Relaxed structures from a DFT study of interstitial H in a stack of orthorhombic Hf0.5Zr0.5O2 between W(001) electrodes

They can include metastable forms and reference structures, such as a clean host or a free molecule. Learned potentials proposed many of the starting structures, and made any amorphous part.

A periodic cell (HHf30O120W78Zr30), relaxed in r2SCAN:
259
Lattice="11.3919 0 0 0.3881 11.6729 0 0.2704 -0.4301 26.0584" pbc="T T T"
W 10.191 6.905 0.032
W 10.857 2.377 0.079
W 3.949 3.281 0.091
W 8.278 4.194 0.056
W 9.467 11.416 0.051
W 8.669 1.981 1.429
W 10.539 4.666 1.429
W 9.794 9.137 1.435
W 2.795 10.013 1.432
W 7.232 10.936 1.429
W 11.258 0.162 1.453
W 4.221 1.08 1.54
W 1.696 2.874 1.463
W 6.13 3.765 1.46
W 3.581 5.519 1.51
W 7.968 6.47 1.453
W 0.981 7.373 1.465
W 5.425 8.289 1.501
W 2.065 0.615 3.102
W 6.47 1.525 3.061
W 10.887 2.428 3.092
W 3.898 3.318 3.131
W 8.323 4.221 3.111
W 1.327 5.097 3.067
W 5.772 6.018 3.078
W 10.147 6.884 3.061
W 3.202 7.789 3.061
W 7.604 8.699 3.092
W 0.631 9.598 3.1
W 5.012 10.482 3.06
W 9.449 11.391 3.078
W 7.233 10.956 4.536
W 11.279 0.175 4.603
W 4.271 1.067 4.609
W 8.683 1.983 4.589
W 1.712 2.865 4.606
W 6.114 3.772 4.602
W 10.498 4.656 4.616
W 3.539 5.552 4.641
W 1.034 7.347 4.621
W 5.4 8.243 4.649
W 9.807 9.198 4.635
W 2.832 10.044 4.6
W 7.948 6.465 4.653
H 10.59 7.526 4.739
W 6.506 1.574 6.212
W 10.884 2.421 6.197
W 1.278 5.039 6.219
W 5.738 5.955 6.199
W 3.17 7.789 6.213
W 7.623 8.774 6.25
W 5.018 10.453 6.194
W 9.446 11.385 6.186
W 2.074 0.599 6.281
W 3.902 3.334 6.268
W 8.257 4.216 6.281
W 0.681 9.623 6.26
W 10.112 6.831 6.398
W 7.218 11.037 7.484
W 4.325 1.079 7.597
W 11.15 0.149 7.689
W 8.91 1.961 7.7
W 1.689 2.855 7.672
W 6.043 3.801 7.74
W 0.995 7.308 7.699
W 2.93 9.98 7.71
W 10.363 4.608 7.758
W 3.442 5.586 7.826
W 7.858 6.783 7.832
W 5.369 7.888 7.831
W 10.106 9.151 7.887
O 9.863 0.99 9.339
O 1.929 6.166 9.271
O 4.413 6.859 9.299
O 7.127 11.078 9.39
O 4.393 0.971 9.604
O 0.861 2.438 9.639
Hf 2.345 0.73 9.738
O 6.043 3.385 9.728
O 3.154 10.329 9.679
O 10.969 4.79 9.751
O 9.661 9.728 9.784
Hf 7.711 9.173 9.931
Hf 6.343 1.314 10.221
Hf 9.102 5.95 10.197
Hf 10.258 2.823 10.332
Hf 1.731 4.276 10.273
Hf 5.496 5.28 10.351
Hf 4.26 8.79 10.389
Hf 11.019 11.118 10.53
Hf 0.927 7.485 10.555
O 3.568 4.65 11.229
O 6.059 9.191 11.264
O 1.126 -0.073 11.383
O 2.603 2.152 11.425
O 7.923 2.218 11.402
O 10.507 6.911 11.393
O 11.792 9.261 11.407
O 7.367 5.863 11.458
O 9.365 4.334 11.561
O 2.653 8.114 11.579
O 7.452 11.447 11.637
O 4.932 6.926 11.671
O 10.408 1.328 11.823
O 8.325 8.358 11.82
O 0.433 3.539 11.915
O 1.4 5.89 11.869
O 5.23 1.371 12.064
O 3.954 10.384 12.087
O 5.739 4.151 12.242
O 9.948 10.675 12.284
Zr 0.962 1.666 12.694
Zr 4.115 2.94 12.658
Zr 7.666 3.943 12.734
Zr 6.591 7.58 12.723
Zr 2.083 9.962 12.712
Zr 8.503 0.67 12.773
Zr 10.997 5.208 12.841
Zr 3.308 6.288 12.765
Zr 10.114 8.703 12.757
Zr 5.776 11.023 12.752
O 5.957 9.249 13.935
O 1.067 -0.065 13.957
O 2.617 2.093 13.999
O 7.942 2.317 14.042
O 3.422 4.601 13.965
O 10.409 6.951 13.96
O 0.557 9.095 14.005
O 7.09 -0.22 14.124
O 9.47 4.46 14.054
O 5.02 6.753 14.115
O 2.558 7.306 14.423
O 11.551 2.625 14.478
O 7.061 4.981 14.534
O 7.755 7.564 14.464
O 4.636 0.23 14.573
O 9.758 0.603 14.584
O 5.242 2.906 14.61
O 0.797 5.244 14.556
O 9.509 9.536 14.617
O 3.192 9.879 14.59
Hf 11.199 10.685 15.25
Hf 2.742 0.212 15.306
Hf 6.31 1.351 15.341
Hf 9.681 2.57 15.315
Hf 1.877 3.635 15.298
Hf 5.159 4.894 15.298
Hf 8.745 6.005 15.314
Hf 0.677 7.282 15.292
Hf 4.275 8.327 15.324
Hf 7.588 9.602 15.299
O 0.931 -0.268 16.537
O 2.478 1.902 16.54
O 3.382 4.41 16.536
O 10.314 6.738 16.468
O 5.809 9.075 16.524
O 7.857 2.085 16.585
O 9.377 4.256 16.57
O 4.911 6.578 16.644
O 11.837 8.921 16.624
O 7.32 11.238 16.591
O 0.718 3.651 17.033
O 8.233 8.622 17.03
O 10.063 10.686 16.982
O 5.189 1.342 17.093
O 10.316 1.659 17.058
O 5.834 3.995 17.099
O 7.644 6.013 17.105
O 1.355 6.322 17.052
O 3.132 8.337 17.057
O 3.741 10.973 17.092
Zr 8.624 0.515 17.824
Zr 11.005 5.184 17.759
Zr 10.083 8.697 17.822
Zr 5.626 11.001 17.848
Zr 0.81 1.584 17.85
Zr 4.112 2.884 17.874
Zr 7.702 3.965 17.875
Zr 3.204 6.338 17.887
Zr 6.53 7.55 17.867
Zr 2.043 9.872 17.897
O 10.421 6.967 18.959
O 7.048 -0.156 19.098
O 1.174 -0.052 19.116
O 2.571 2.194 19.099
O 9.531 4.457 19.127
O 3.545 4.661 19.099
O 5.952 9.338 19.108
O 7.99 2.312 19.181
O 5.082 6.868 19.27
O 0.563 9.161 19.354
O 9.452 9.789 19.434
O 9.801 0.602 19.503
O 0.858 5.258 19.529
O 4.658 0.32 19.613
O 11.517 2.609 19.569
O 7.843 7.67 19.567
O 3.346 9.836 19.612
O 5.283 2.908 19.682
O 7.067 4.968 19.66
O 2.645 7.307 19.657
Hf 0.669 7.215 20.233
Hf 8.839 6.082 20.317
Hf 7.604 9.677 20.251
Hf 2.824 0.058 20.448
Hf 6.44 1.344 20.426
Hf 9.656 2.56 20.413
Hf 1.789 3.64 20.354
Hf 5.146 5.008 20.371
Hf 4.348 8.362 20.619
Hf 11.12 10.751 20.569
O 10.412 6.698 21.43
O 2.532 1.825 21.642
O 3.282 4.437 21.645
O 7.553 11.193 21.6
O 9.459 4.32 21.729
O 6.181 8.928 21.716
O 1.463 11.213 21.683
O 7.938 2.205 21.776
O 10.294 1.033 21.874
O 4.854 6.518 21.89
O 10.404 9.56 21.924
O 0.564 3.425 22.027
O 5.787 3.899 22.023
O 7.676 6.261 22.018
O 1.32 6.437 21.991
O 5.256 1.191 22.111
O 4.101 10.784 22.101
O 3.111 8.282 22.273
Zr 4.156 2.787 22.55
Zr 7.604 4.304 22.726
Zr 0.78 1.345 22.754
Zr 11.179 5.314 22.779
Zr 3.057 6.294 23.04
Zr 6.024 10.962 22.98
Zr 6.412 7.415 23.343
Zr 8.878 1.22 23.505
Zr 2.856 9.873 23.63
Zr 10.196 8.924 23.925
O 6.947 0.649 24.035
O 1.515 5.047 23.998
O 8.046 8.461 23.974
O 0.926 9.212 24.022
O 1.929 0.286 24.1
O 6.591 5.432 24.136
O 10.365 6.631 24.103
O 5.197 9.373 24.114
O 9.767 11 24.099
O 10.848 1.889 24.206
O 8.492 3.249 24.209
O 3.814 3.321 24.339
W 6.449 0.794 25.919
W 1.752 5.012 25.909
W 5.163 10.196 25.932
W 2.422 0.089 26.034
W 5.982 5.809 25.962
W 3.627 7.112 25.979
W 7.834 8.255 26.033
W 0.918 9.172 26.041

A periodic cell (HHf30O120W78Zr30), relaxed in r2SCAN:
259
Lattice="11.3919 0 0 0.3881 11.6729 0 0.2704 -0.4301 26.0584" pbc="T T T"
W 10.192 6.916 0.033
W 10.862 2.388 0.079
W 3.953 3.28 0.089
W 8.289 4.199 0.06
W 9.471 11.419 0.051
W 8.675 1.978 1.427
W 10.544 4.676 1.431
W 9.803 9.141 1.442
W 2.799 10.013 1.432
W 7.234 10.94 1.426
W 11.263 0.165 1.455
W 4.224 1.08 1.54
W 1.7 2.874 1.464
W 6.135 3.767 1.457
W 3.583 5.518 1.509
W 7.977 6.474 1.454
W 0.984 7.374 1.467
W 5.418 8.287 1.497
W 2.07 0.616 3.101
W 6.475 1.522 3.057
W 10.893 2.428 3.093
W 3.903 3.318 3.129
W 8.332 4.215 3.106
W 1.33 5.098 3.066
W 5.769 6.015 3.078
W 10.176 6.907 3.096
W 3.196 7.785 3.064
W 7.589 8.714 3.059
W 0.64 9.592 3.097
W 5.014 10.482 3.063
W 9.456 11.387 3.08
W 7.24 10.967 4.54
W 11.285 0.177 4.604
W 4.273 1.065 4.608
W 8.693 1.982 4.587
W 1.715 2.866 4.607
W 6.117 3.767 4.598
W 10.51 4.675 4.609
W 3.538 5.551 4.641
W 7.946 6.402 4.644
W 0.983 7.343 4.626
W 9.883 9.186 4.647
W 2.837 10.042 4.602
W 5.393 8.237 4.653
H 8.306 8.223 4.706
W 6.51 1.587 6.203
W 10.889 2.433 6.202
W 1.282 5.045 6.212
W 5.74 5.944 6.205
W 3.164 7.786 6.21
W 0.69 9.622 6.241
W 5.019 10.453 6.199
W 9.456 11.387 6.186
W 2.077 0.602 6.282
W 3.904 3.333 6.269
W 8.274 4.213 6.285
W 10.152 6.878 6.303
W 7.609 8.812 6.326
W 7.225 11.074 7.501
W 4.33 1.069 7.594
W 11.147 0.148 7.689
W 8.903 1.954 7.69
W 1.694 2.861 7.67
W 6.051 3.79 7.739
W 10.376 4.667 7.735
W 0.975 7.317 7.699
W 2.936 9.98 7.708
W 3.43 5.585 7.826
W 7.885 6.767 7.823
W 5.367 7.869 7.832
W 10.146 9.122 7.898
O 9.869 0.984 9.335
O 1.92 6.163 9.271
O 4.404 6.853 9.305
O 7.145 11.081 9.405
O 4.389 0.972 9.604
O 0.865 2.439 9.632
Hf 2.345 0.723 9.736
O 6.043 3.384 9.727
O 10.962 4.791 9.743
O 3.157 10.327 9.681
O 9.664 9.715 9.785
Hf 7.713 9.16 9.913
Hf 6.337 1.313 10.233
Hf 9.102 5.954 10.206
Hf 10.263 2.822 10.313
Hf 1.728 4.28 10.273
Hf 5.493 5.277 10.352
Hf 4.26 8.786 10.389
Hf 11.013 11.115 10.533
Hf 0.928 7.486 10.557
O 3.565 4.649 11.228
O 6.064 9.186 11.254
O 1.122 -0.076 11.38
O 2.599 2.146 11.426
O 7.909 2.215 11.409
O 10.513 6.906 11.397
O 11.789 9.259 11.415
O 7.36 5.855 11.458
O 9.363 4.323 11.554
O 2.653 8.113 11.58
O 4.931 6.924 11.673
O 7.442 11.451 11.652
O 10.403 1.331 11.816
O 8.328 8.339 11.802
O 0.434 3.54 11.909
O 1.401 5.89 11.87
O 5.217 1.37 12.067
O 3.955 10.378 12.088
O 5.735 4.147 12.242
O 9.939 10.672 12.281
Zr 0.956 1.665 12.691
Zr 4.108 2.94 12.659
Zr 7.664 3.941 12.731
Zr 6.592 7.581 12.718
Zr 2.082 9.96 12.713
Zr 8.5 0.671 12.776
Zr 10.997 5.203 12.842
Zr 3.307 6.288 12.767
Zr 10.11 8.7 12.756
Zr 5.771 11.024 12.759
O 5.958 9.247 13.934
O 1.065 -0.066 13.956
O 2.612 2.092 14
O 7.94 2.317 14.045
O 3.419 4.601 13.966
O 10.408 6.949 13.96
O 0.555 9.095 14.007
O 7.088 -0.219 14.132
O 9.466 4.461 14.051
O 5.019 6.753 14.116
O 2.557 7.306 14.423
O 11.547 2.629 14.473
O 7.058 4.981 14.534
O 7.758 7.565 14.456
O 4.634 0.23 14.577
O 9.759 0.603 14.582
O 5.238 2.905 14.612
O 0.796 5.244 14.556
O 9.507 9.537 14.615
O 3.191 9.878 14.591
Hf 11.197 10.684 15.25
Hf 2.738 0.212 15.307
Hf 6.308 1.352 15.345
Hf 9.679 2.57 15.315
Hf 1.875 3.635 15.299
Hf 5.158 4.893 15.298
Hf 8.743 6.006 15.312
Hf 0.674 7.282 15.292
Hf 4.274 8.326 15.325
Hf 7.586 9.603 15.3
O 0.929 -0.269 16.537
O 2.476 1.902 16.541
O 3.38 4.41 16.537
O 10.312 6.738 16.468
O 5.808 9.074 16.523
O 7.856 2.084 16.587
O 9.375 4.256 16.568
O 4.909 6.577 16.644
O 11.835 8.921 16.625
O 7.318 11.236 16.596
O 0.716 3.65 17.032
O 8.232 8.62 17.028
O 10.06 10.685 16.98
O 5.188 1.342 17.097
O 10.315 1.658 17.057
O 5.833 3.994 17.099
O 7.642 6.013 17.102
O 1.354 6.321 17.052
O 3.13 8.337 17.057
O 3.739 10.973 17.093
Zr 8.623 0.514 17.826
Zr 11.003 5.185 17.759
Zr 10.081 8.696 17.822
Zr 5.624 11.001 17.85
Zr 0.808 1.584 17.851
Zr 4.11 2.885 17.875
Zr 7.702 3.965 17.875
Zr 3.202 6.337 17.887
Zr 6.529 7.549 17.867
Zr 2.042 9.871 17.897
O 10.421 6.967 18.959
O 7.047 -0.155 19.1
O 1.174 -0.052 19.115
O 2.57 2.194 19.101
O 9.53 4.458 19.126
O 3.545 4.661 19.1
O 5.951 9.337 19.108
O 7.99 2.312 19.182
O 5.082 6.868 19.271
O 0.562 9.162 19.355
O 9.451 9.79 19.433
O 9.801 0.602 19.504
O 0.858 5.258 19.528
O 4.657 0.32 19.615
O 11.516 2.609 19.569
O 7.843 7.67 19.566
O 3.346 9.836 19.613
O 5.282 2.908 19.683
O 7.066 4.969 19.658
O 2.644 7.307 19.658
Hf 0.669 7.215 20.233
Hf 8.839 6.083 20.317
Hf 7.603 9.677 20.251
Hf 2.823 0.057 20.449
Hf 6.44 1.345 20.427
Hf 9.655 2.56 20.414
Hf 1.789 3.641 20.355
Hf 5.146 5.008 20.372
Hf 4.348 8.362 20.619
Hf 11.119 10.751 20.569
O 10.411 6.699 21.43
O 2.532 1.825 21.643
O 3.282 4.437 21.645
O 7.552 11.192 21.6
O 9.459 4.322 21.727
O 6.181 8.927 21.715
O 1.461 11.216 21.68
O 7.938 2.206 21.778
O 10.294 1.036 21.876
O 4.853 6.518 21.89
O 10.404 9.561 21.924
O 0.564 3.425 22.027
O 5.787 3.9 22.024
O 7.675 6.261 22.017
O 1.32 6.436 21.991
O 5.256 1.191 22.112
O 4.1 10.785 22.104
O 3.111 8.282 22.275
Zr 4.156 2.788 22.551
Zr 7.605 4.304 22.727
Zr 0.781 1.345 22.755
Zr 11.178 5.314 22.779
Zr 3.056 6.294 23.04
Zr 6.024 10.964 22.98
Zr 6.411 7.415 23.343
Zr 8.881 1.224 23.508
Zr 2.861 9.869 23.635
Zr 10.195 8.926 23.928
O 6.949 0.651 24.033
O 1.514 5.045 23.998
O 8.048 8.458 23.975
O 0.928 9.211 24.024
O 1.926 0.282 24.101
O 6.591 5.432 24.136
O 10.365 6.63 24.104
O 5.2 9.372 24.113
O 9.769 11.002 24.099
O 10.852 1.893 24.209
O 8.499 3.255 24.21
O 3.811 3.323 24.339
W 6.449 0.799 25.915
W 1.757 5.01 25.908
W 5.167 10.195 25.932
W 2.421 0.09 26.037
W 5.989 5.807 25.964
W 3.625 7.11 25.979
W 7.832 8.252 26.033
W 0.915 9.173 26.041
